Relaxed crystal structures

SrBi6V4O20 (P-1), relaxed in r2SCAN:
{"group": "P-1", "cell": {"a": 7.149, "b": 7.95, "c": 9.384, "alpha": 106.65, "beta": 93.75, "gamma": 112.68}, "sites": [["Sr", "1a", 0, 0, 0], ["Bi", "2i", 0.2008, 0.7104, 0.6705], ["Bi", "2i", 0.3438, 0.1264, 0.519], ["Bi", "2i", 0.4235, 0.7913, 0.0713], ["V", "2i", 0.0533, 0.275, 0.7596], ["V", "2i", 0.3446, 0.3945, 0.2607], ["O", "2i", 0.0529, 0.791, 0.4258], ["O", "2i", 0.1059, 0.2439, 0.2741], ["O", "2i", 0.1296, 0.8314, 0.1447], ["O", "2i", 0.1692, 0.5254, 0.837], ["O", "2i", 0.2318, 0.1804, 0.7575], ["O", "2i", 0.3345, 0.9097, 0.8959], ["O", "2i", 0.3541, 0.3048, 0.0751], ["O", "2i", 0.3745, 0.6313, 0.3143], ["O", "2i", 0.4453, 0.9636, 0.6281], ["O", "2i", 0.4691, 0.6257, 0.6305]]}

Bi4Al7CrO18 (P2), relaxed in r2SCAN:
{"group": "P2", "cell": {"a": 7.76, "b": 5.74, "c": 8.146, "beta": 90.07}, "sites": [["Bi", "2e", 0.1703, 0, 0.6686], ["Bi", "2e", 0.3272, 0, 0.167], ["Al", "1a", 0, 0.2634, 0], ["Al", "1a", 0, 0.7406, 0], ["Al", "1d", 0.5, 0.7403, 0.5], ["Al", "2e", 0.1464, 0.503, 0.3379], ["Al", "2e", 0.3505, 0.504, 0.8403], ["Cr", "1d", 0.5, 0.2596, 0.5], ["O", "1b", 0, 0.5021, 0.5], ["O", "1c", 0.5, 0.509, 0], ["O", "2e", 0.1239, 0.751, 0.2059], ["O", "2e", 0.1265, 0.2535, 0.2068], ["O", "2e", 0.1375, 0.5021, 0.9148], ["O", "2e", 0.1417, 0.0019, 0.9329], ["O", "2e", 0.354, 0.9922, 0.4315], ["O", "2e", 0.3597, 0.5117, 0.4109], ["O", "2e", 0.3709, 0.2515, 0.7129], ["O", "2e", 0.372, 0.7501, 0.7071]]}

Bi4Mn3ScO12 (C2), relaxed in r2SCAN:
{"group": "C2", "cell": {"a": 9.57, "b": 5.709, "c": 9.829, "beta": 108.98}, "sites": [["Bi", "4c", 0.1291, 0, 0.369], ["Bi", "4c", 0.1425, 0.5665, 0.8797], ["Mn", "2a", 0, 0.9881, 0], ["Mn", "4c", 0.2445, 0.5339, 0.2512], ["Sc", "2b", 0, 0.5596, 0.5], ["O", "4c", 0.0857, 0.6138, 0.3301], ["O", "4c", 0.108, 0.9513, 0.8371], ["O", "4c", 0.1402, 0.2046, 0.1186], ["O", "4c", 0.1427, 0.7307, 0.0874], ["O", "4c", 0.1558, 0.8437, 0.5865], ["O", "4c", 0.1613, 0.3533, 0.6304]]}

Bi4Fe3ScO12 (C2), relaxed in r2SCAN:
{"group": "C2", "cell": {"a": 9.663, "b": 5.653, "c": 9.793, "beta": 108.57}, "sites": [["Bi", "4c", 0.1328, 0, 0.3771], ["Bi", "4c", 0.1353, 0.6074, 0.8847], ["Fe", "2a", 0, 0.0516, 0], ["Fe", "4c", 0.2471, 0.5509, 0.2473], ["Sc", "2b", 0, 0.5542, 0.5], ["O", "4c", 0.08, 0.6175, 0.3281], ["O", "4c", 0.0909, 0.9927, 0.8397], ["O", "4c", 0.1521, 0.2653, 0.1192], ["O", "4c", 0.1434, 0.7703, 0.0903], ["O", "4c", 0.152, 0.8392, 0.5882], ["O", "4c", 0.1612, 0.335, 0.6232]]}

Bi2CoFeO6 (P4mm), relaxed in r2SCAN:
{"group": "P4mm", "cell": {"a": 3.714, "c": 9.512}, "sites": [["Bi", "1a", 0, 0, 0], ["Bi", "1a", 0, 0, 0.4942], ["Co", "1b", 0.5, 0.5, 0.2124], ["Fe", "1b", 0.5, 0.5, 0.711], ["O", "1b", 0.5, 0.5, 0.3974], ["O", "1b", 0.5, 0.5, 0.9007], ["O", "2c", 0.5, 0, 0.1393], ["O", "2c", 0.5, 0, 0.6342]]}

Bi2CoFeO6 (R3), relaxed in r2SCAN:
{"group": "R3", "cell": {"a": 5.476, "c": 13.53}, "sites": [["Bi", "3a", 0, 0, 0], ["Bi", "3a", 0, 0, 0.4957], ["Fe", "3a", 0, 0, 0.2258], ["Co", "3a", 0, 0, 0.7173], ["O", "9b", 0.4525, 0.0211, 0.9605], ["O", "9b", 0.9903, 0.5568, 0.4564]]}
